Relaxed structures: Pnma Co2Si(100) on Fm-3m Cu(100)

1 cell of Co2Si(100) on 4 of Cu(100), with [010] along [001]; the film is strained by +2.2% and −2.5% in the plane and +0.4% along its normal. The learned potential PET-MAD placed the film on the substrate, for up to three pairs of terminations. DFT then relaxed up to 6 Å on each side of the interface, with the rest of the substrate held and the rest of the film rigid, and the same atoms of each slab alone.

The interface (20 Co, 28 Cu and 10 Si atoms), relaxed in r2SCAN+rVV10:
58
Lattice="2.5239 2.5239 0 -5.0479 5.0479 0 0 0 38.4" pbc="T T F"
Cu 0 2.523 7.671
Cu -2.524 5.047 7.671
Cu 0 5.047 7.671
Cu -2.524 7.571 7.671
Cu 1.261 1.261 9.389
Cu -1.263 3.784 9.389
Cu 1.261 3.784 9.389
Cu -1.263 6.308 9.389
Cu 0.001 0.001 11.167
Cu -2.523 2.525 11.167
Cu 0.001 2.525 11.167
Cu -2.523 5.049 11.167
Cu -1.262 1.262 12.921
Cu 1.262 1.262 12.921
Cu -3.786 3.786 12.921
Cu -1.262 3.786 12.921
Cu -2.524 2.524 14.677
Cu 0.013 2.511 14.685
Cu -2.536 5.059 14.688
Cu -2.522 7.57 14.705
Cu -1.257 3.78 16.407
Cu 1.252 1.27 16.504
Cu 1.265 3.781 16.47
Cu -1.26 6.306 16.466
Cu 2.515 2.531 18.178
Cu -2.459 4.981 18.231
Cu 0.024 5.022 18.165
Cu -0.095 2.618 18.32
Co 1.23 1.292 19.724
Co -1.05 6.096 19.977
Co 0.983 4.062 20.315
Si -1.244 3.766 20.605
Si -2.498 7.544 20.966
Co -2.732 5.253 21.522
Co 0.448 2.074 21.919
Co -0.356 5.401 22.247
Si 1.21 3.835 23.103
Co -2.149 7.193 23.108
Co -0.896 3.417 23.749
Si -2.537 5.057 23.703
Co 0.818 1.702 24.364
Co -0.694 5.739 24.762
Co -1.495 1.495 25.404
Si -2.358 7.401 25.53
Si -1.096 3.619 26.017
Co -2.758 5.277 26.159
Co 0.573 1.948 26.767
Co -0.411 5.457 27.167
Co -2.126 7.17 27.809
Si 1.263 3.783 27.87
Co -0.866 3.388 28.48
Si -2.548 5.069 28.456
Co 0.828 1.691 29.199
Co -0.64 5.684 29.58
Co -1.497 1.496 30.096
Si -2.329 7.373 30.212
Si -1.143 3.666 30.707
Co -2.736 5.258 30.804

The strained slab of Pnma Co2Si(100) alone (20 Co and 10 Si atoms), relaxed in r2SCAN+rVV10:
30
Lattice="2.5239 2.5239 0 -5.0479 5.0479 0 0 0 25.6" pbc="T T F"
Co 0.611 1.907 7.286
Co -0.766 5.808 7.55
Si -2.378 7.42 8.114
Si -1.19 3.707 8.294
Co 1.005 4.036 8.388
Co -2.815 5.332 8.862
Co 0.55 1.966 9.55
Co -0.432 5.473 9.854
Co -2.163 7.203 10.502
Si 1.222 3.819 10.683
Si -2.546 5.063 11.101
Co -0.911 3.428 11.271
Co 0.845 1.671 11.89
Co -0.742 5.782 12.284
Co 1.009 4.035 12.927
Si -2.378 7.417 13.053
Si -1.116 3.635 13.539
Co -2.778 5.293 13.682
Co 0.553 1.964 14.29
Co -0.431 5.473 14.69
Co -2.146 7.186 15.332
Si 1.243 3.799 15.393
Co -0.886 3.404 16.003
Si -2.568 5.085 15.979
Co 0.808 1.707 16.722
Co -0.66 5.7 17.103
Co 1.007 4.036 17.619
Si -2.349 7.389 17.735
Si -1.163 3.682 18.23
Co -2.756 5.274 18.327

The interface (20 Co, 28 Cu and 10 Si atoms), relaxed in r2SCAN+rVV10:
58
Lattice="2.5239 2.5239 0 -5.0479 5.0479 0 0 0 38.4" pbc="T T F"
Cu 0 2.523 7.562
Cu -2.524 5.047 7.562
Cu 0 5.047 7.562
Cu -2.524 7.571 7.562
Cu 1.261 1.261 9.28
Cu -1.263 3.784 9.28
Cu 1.261 3.784 9.28
Cu -1.263 6.308 9.28
Cu 0.001 0.001 11.058
Cu -2.523 2.525 11.058
Cu 0.001 2.525 11.058
Cu -2.523 5.049 11.058
Cu -1.262 1.262 12.812
Cu 1.262 1.262 12.812
Cu -3.786 3.786 12.812
Cu -1.262 3.786 12.812
Cu 0 2.523 14.576
Cu 2.52 2.527 14.578
Cu -2.525 5.048 14.584
Cu 0 5.046 14.582
Cu -1.233 3.755 16.341
Cu -1.272 6.317 16.335
Cu 1.227 1.294 16.357
Cu 1.266 3.78 16.378
Cu 0.031 5.014 18.015
Cu -2.531 5.051 18.038
Cu 2.483 2.562 18.056
Cu -0.021 2.541 18.608
Co -1.223 6.265 19.631
Co 0.628 4.414 20.245
Si 2.253 2.788 20.344
Si -1.57 4.088 20.352
Co -3.134 5.651 21.029
Co 0.237 2.28 21.488
Co -0.743 5.784 21.92
Si 0.873 4.168 22.629
Co -2.493 7.534 22.607
Si -2.868 5.385 23.21
Co -1.232 3.75 23.317
Co 0.491 2.025 23.893
Co -1.052 6.094 24.347
Co 0.692 4.349 24.936
Si 2.34 2.7 25.077
Si -1.445 3.961 25.576
Co -3.106 5.628 25.703
Co 0.222 2.296 26.3
Co -0.768 5.809 26.725
Si 0.905 4.138 27.405
Co -2.482 7.525 27.362
Co -1.211 3.73 28.041
Si -2.871 5.39 27.985
Co 0.51 2.007 28.684
Co -0.989 6.031 29.163
Co 0.683 4.359 29.645
Si 2.308 2.736 29.994
Si -1.459 3.978 30.348
Co -3.097 5.616 30.334
Co 0.179 2.341 30.915

The strained slab of Pnma Co2Si(100) alone (20 Co and 10 Si atoms), relaxed in r2SCAN+rVV10:
30
Lattice="2.5239 2.5239 0 -5.0479 5.0479 0 0 0 25.6" pbc="T T F"
Co -1.137 6.173 7.183
Si 2.299 2.737 7.74
Co 0.653 4.382 7.78
Si -1.505 4.016 8.104
Co -3.115 5.626 8.495
Co 0.267 2.244 8.936
Co -0.775 5.81 9.427
Si 0.887 4.148 10.109
Co -2.498 7.533 10.058
Si -2.901 5.413 10.719
Co -1.247 3.758 10.763
Co 0.485 2.025 11.358
Co -1.067 6.104 11.83
Co 0.671 4.363 12.4
Si 2.321 2.712 12.554
Si -1.463 3.973 13.053
Co -3.124 5.64 13.181
Co 0.204 2.308 13.777
Co -0.786 5.821 14.203
Co -2.5 7.537 14.84
Si 0.887 4.15 14.883
Co -1.229 3.742 15.519
Si -2.889 5.402 15.462
Co 0.491 2.02 16.161
Co -1.007 6.043 16.641
Co 0.665 4.372 17.123
Si 2.289 2.748 17.471
Si -1.477 3.991 17.826
Co -3.115 5.628 17.811
Co 0.161 2.353 18.392

The interface (20 Co, 28 Cu and 10 Si atoms), relaxed in r2SCAN+rVV10:
58
Lattice="2.5239 2.5239 0 -5.0479 5.0479 0 0 0 38.4" pbc="T T F"
Cu 0 2.523 7.563
Cu -2.524 5.047 7.563
Cu 0 5.047 7.563
Cu -2.524 7.571 7.563
Cu 1.261 1.261 9.281
Cu -1.263 3.784 9.281
Cu 1.261 3.784 9.281
Cu -1.263 6.308 9.281
Cu 0.001 0.001 11.059
Cu -2.523 2.525 11.059
Cu 0.001 2.525 11.059
Cu -2.523 5.049 11.059
Cu -1.262 1.262 12.813
Cu 1.262 1.262 12.813
Cu -3.786 3.786 12.813
Cu -1.262 3.786 12.813
Cu -0.024 0.024 14.595
Cu -2.5 2.5 14.577
Cu 0.006 2.518 14.575
Cu -2.529 5.053 14.574
Cu -3.78 3.78 16.244
Cu -1.193 3.717 16.342
Cu 1.188 1.335 16.385
Cu -1.27 1.269 16.463
Cu -2.509 5.033 17.846
Cu -2.547 2.547 18.134
Cu -5.02 5.02 18.107
Cu -0.018 2.542 18.774
Co -3.349 5.873 19.823
Si -1.674 4.198 19.865
Si -0.418 0.418 20.372
Co -2.065 2.065 20.507
Co -3.751 3.751 21.066
Co 0.284 2.239 21.463
Co -1.448 3.972 22.134
Si -3.116 5.639 22.206
Si -1.836 1.836 22.751
Co -0.185 0.185 22.853
Co -3.498 3.499 23.461
Co -0.012 2.536 23.881
Co -3.315 5.837 24.494
Si -1.665 4.19 24.63
Si 2.122 2.922 25.124
Co -2.062 2.065 25.251
Co -3.792 3.792 25.878
Co 0.298 2.224 26.261
Co -1.447 3.971 26.901
Si -3.094 5.618 27.035
Si 0.689 4.359 27.486
Co 2.35 2.697 27.664
Co -0.966 6.012 28.297
Co 0.01 2.514 28.621
Co -3.343 5.868 29.287
Co -2.059 2.059 29.813
Si -1.734 4.259 29.782
Si -0.385 0.387 30.028
Co -3.815 3.816 30.589
Co 0.086 2.44 30.899

The strained slab of Pnma Co2Si(100) alone (20 Co and 10 Si atoms), relaxed in r2SCAN+rVV10:
30
Lattice="2.5239 2.5239 0 -5.0479 5.0479 0 0 0 25.6" pbc="T T F"
Si -1.715 4.239 7.349
Co -3.302 5.826 7.276
Si -0.368 0.369 7.83
Co -2.058 2.058 7.983
Co -3.724 3.724 8.483
Co 0.265 2.259 8.857
Co -1.443 3.967 9.586
Si -3.122 5.646 9.603
Si -1.835 1.835 10.199
Co -0.183 0.183 10.269
Co -3.493 3.494 10.889
Co -0.002 2.527 11.306
Co -3.311 5.834 11.903
Si -1.664 4.19 12.067
Si 2.126 2.919 12.552
Co -2.059 2.062 12.679
Co -3.789 3.789 13.306
Co 0.302 2.221 13.689
Co -1.444 3.968 14.329
Si -3.09 5.615 14.463
Si 0.692 4.356 14.915
Co 2.353 2.694 15.092
Co -0.963 6.009 15.725
Co 0.013 2.511 16.049
Co -3.34 5.865 16.715
Co -2.056 2.056 17.241
Si -1.731 4.256 17.21
Si -0.382 0.384 17.456
Co -3.812 3.813 18.017
Co 0.09 2.437 18.327
